Relaxed surfaces of KGeF3 (P21/m)

Miller indices refer to the conventional cell with roughly a = 4.7 Å, b = 5.7 Å, c = 7.4 Å, beta = 104.7°. A slab's termination, or an adsorbate's site, needn't be the most stable one. Unless it was free, the lattice is the bulk crystal's, which may come from another functional.

A (001) slab (12 F, 4 Ge and 4 K atoms), relaxed in r2SCAN+rVV10:
20
Lattice="4.5885 0 0 0 5.5593 0 0 0 27.6522" pbc="T T F"
Ge 2.482 4.169 7.789
F 0.699 4.169 8.283
F 2.783 2.848 9.046
F 2.783 5.491 9.046
K 0.444 1.39 9.242
K 2.857 4.169 11.413
F 0.513 0.082 11.584
F 0.513 2.698 11.584
F 2.594 1.39 12.417
Ge 0.802 1.39 12.845
Ge 1.53 4.169 14.808
F 4.326 4.169 15.235
F 1.819 2.862 16.068
F 1.819 5.477 16.068
K 4.064 1.39 16.239
K 1.888 4.169 18.41
F 4.137 0.068 18.607
F 4.137 2.711 18.607
F 1.633 1.39 19.37
Ge 4.438 1.39 19.864

A (001) slab (18 F, 6 Ge and 6 K atoms), relaxed in r2SCAN+rVV10 with the first 12 atoms held:
30
Lattice="4.5885 0 0 0 5.5593 0 0 0 34.6861" pbc="T T F"
Ge 0.849 1.39 12.838
Ge 1.483 4.169 14.814
F 4.263 4.169 15.156
F 1.732 2.867 16.085
F 1.732 5.472 16.085
K 3.981 1.39 16.198
K 1.811 4.169 18.488
F 4.06 0.087 18.601
F 4.06 2.693 18.601
F 1.529 1.39 19.53
Ge 4.309 1.39 19.872
Ge 0.354 4.169 21.848
Ge 2.497 4.169 7.794
F 0.714 4.169 8.284
F 2.799 2.848 9.051
F 2.799 5.491 9.051
K 0.459 1.39 9.236
K 2.903 4.169 11.425
F 0.564 0.082 11.577
F 0.564 2.698 11.577
F 2.643 1.39 12.424
F 3.149 4.169 22.262
F 0.639 2.861 23.109
F 0.639 5.477 23.109
K 2.889 1.39 23.261
K 0.745 4.169 25.45
F 2.993 0.069 25.635
F 2.993 2.711 25.635
F 0.49 1.39 26.402
Ge 3.295 1.39 26.892
